Relaxed structures: Pm-3m NbRh3(111) on P63/mmc Nb2GaC(0001)

1 cell of NbRh3(111) on 3 of Nb2GaC(0001), with [1-10] along [1-100]; the film is strained by −0.8% and −0.8% in the plane and +0.7% along its normal. The learned potential PET-MAD placed the film on the substrate, for up to three pairs of terminations. DFT then relaxed up to 6 Å on each side of the interface, with the rest of the substrate held and the rest of the film rigid, and the same atoms of each slab alone.

The interface (6 C, 6 Ga, 18 Nb and 18 Rh atoms), relaxed in r2SCAN+rVV10:
48
Lattice="0 5.4146 0 -4.6892 -2.7073 0 0 0 38.4" pbc="T T F"
Ga -4.686 -0.906 6.779
Ga -3.123 1.801 6.779
Ga -1.56 4.508 6.779
Nb -3.128 -1.805 8.88
Nb -1.565 0.902 8.88
Nb -0.002 3.61 8.88
C -3.129 0 10.105
C -0.003 0 10.105
C -1.566 2.707 10.105
Nb -1.566 -0.903 11.33
Nb -3.129 1.805 11.33
Nb -0.003 1.805 11.33
Ga -3.126 -1.805 13.492
Ga -1.563 0.902 13.492
Ga 0 3.61 13.492
Nb -3.132 1.799 15.653
Nb 0 1.785 15.66
Nb -1.551 4.473 15.669
C -3.141 -0.042 16.849
C -1.562 2.696 16.925
C -0.012 5.383 16.916
Nb -1.636 0.866 18.055
Nb -4.627 0.846 18.18
Nb -3.156 3.583 18.159
Rh -2.963 -0.346 20.417
Rh -2.962 2.302 20.395
Rh -0.722 3.721 20.541
Nb -0.558 1.035 20.636
Rh -3.76 -1.731 22.749
Nb -3.816 0.98 22.661
Rh -1.456 -0.357 22.778
Rh -1.454 2.339 22.766
Rh -4.565 -0.376 24.979
Rh -2.22 0.981 24.99
Rh -4.563 2.329 24.981
Nb -2.22 3.693 25.018
Rh -3.003 -0.375 27.208
Nb -0.659 0.979 27.208
Rh -3.003 2.333 27.208
Rh -0.659 3.686 27.208
Rh -3.789 -1.731 29.434
Rh -1.441 -0.374 29.435
Rh -1.439 2.329 29.434
Nb -3.789 0.979 29.541
Nb -2.219 3.686 31.559
Rh -4.558 -0.362 31.654
Rh -2.241 0.978 31.656
Rh -4.559 2.316 31.656

The strained slab of Pm-3m NbRh3(111) alone (6 Nb and 18 Rh atoms), relaxed in r2SCAN+rVV10:
24
Lattice="0 5.4146 0 -4.6892 -2.7073 0 0 0 25.6" pbc="T T F"
Rh -3.013 -0.419 7.246
Rh -0.649 3.63 7.245
Nb -0.66 0.924 7.346
Rh -3.008 2.274 7.252
Nb -3.792 0.917 9.335
Rh -3.795 -1.789 9.466
Rh -1.445 -0.434 9.464
Rh -1.444 2.268 9.466
Rh -4.568 -0.43 11.677
Rh -2.231 0.919 11.681
Rh -4.569 2.268 11.681
Nb -2.226 3.628 11.719
Rh -3.009 -0.436 13.907
Nb -0.664 0.918 13.907
Rh -3.009 2.271 13.907
Rh -0.664 3.625 13.907
Rh -3.795 -1.792 16.133
Rh -1.446 -0.435 16.134
Rh -1.444 2.267 16.132
Nb -3.794 0.918 16.239
Nb -2.224 3.624 18.258
Rh -4.563 -0.423 18.352
Rh -2.247 0.916 18.354
Rh -4.564 2.255 18.354

The interface (6 C, 6 Ga, 18 Nb and 18 Rh atoms), relaxed in r2SCAN+rVV10:
48
Lattice="0 5.4146 0 -4.6892 -2.7073 0 0 0 38.4" pbc="T T F"
Nb -4.686 -0.903 6.914
Nb -3.123 1.804 6.914
Nb -1.56 4.512 6.914
C -3.123 -0.001 8.077
C -4.686 2.706 8.077
C -1.56 2.706 8.077
Nb -4.685 0.903 9.288
Nb -1.559 0.903 9.288
Nb -3.122 3.61 9.288
Ga -1.563 -0.902 11.45
Ga -3.126 1.805 11.45
Ga 0 1.805 11.45
Nb -3.132 -1.805 13.603
Nb -4.688 0.902 13.598
Nb -1.567 0.908 13.606
C -3.103 -0.017 14.83
C -0.029 -0.009 14.83
C -1.561 2.737 14.83
Nb -3.128 1.805 16.008
Nb 0 1.806 16.022
Nb -1.563 4.511 16.095
Ga -4.074 0.573 18.262
Ga -1.587 1.607 18.265
Ga -3.725 3.24 18.266
Rh -2.364 0.412 20.333
Rh -2.309 3.166 20.335
Rh -0.034 4.546 20.334
Nb 0 1.814 20.592
Nb -3.134 1.803 22.435
Rh -0.799 0.445 22.648
Rh -3.114 -0.909 22.653
Rh -0.792 3.177 22.652
Nb -1.567 -0.898 24.921
Rh -3.913 0.453 24.856
Rh -1.574 1.804 24.858
Rh -3.913 3.155 24.858
Rh -2.352 0.45 27.082
Nb -0.008 1.804 27.082
Rh -2.352 3.158 27.082
Rh -0.008 4.511 27.082
Rh -3.138 -0.906 29.308
Rh -0.789 0.451 29.309
Rh -0.788 3.154 29.308
Nb -3.137 1.804 29.415
Nb -1.567 -0.904 31.433
Rh -3.907 0.463 31.528
Rh -1.59 1.802 31.529
Rh -3.908 3.141 31.53
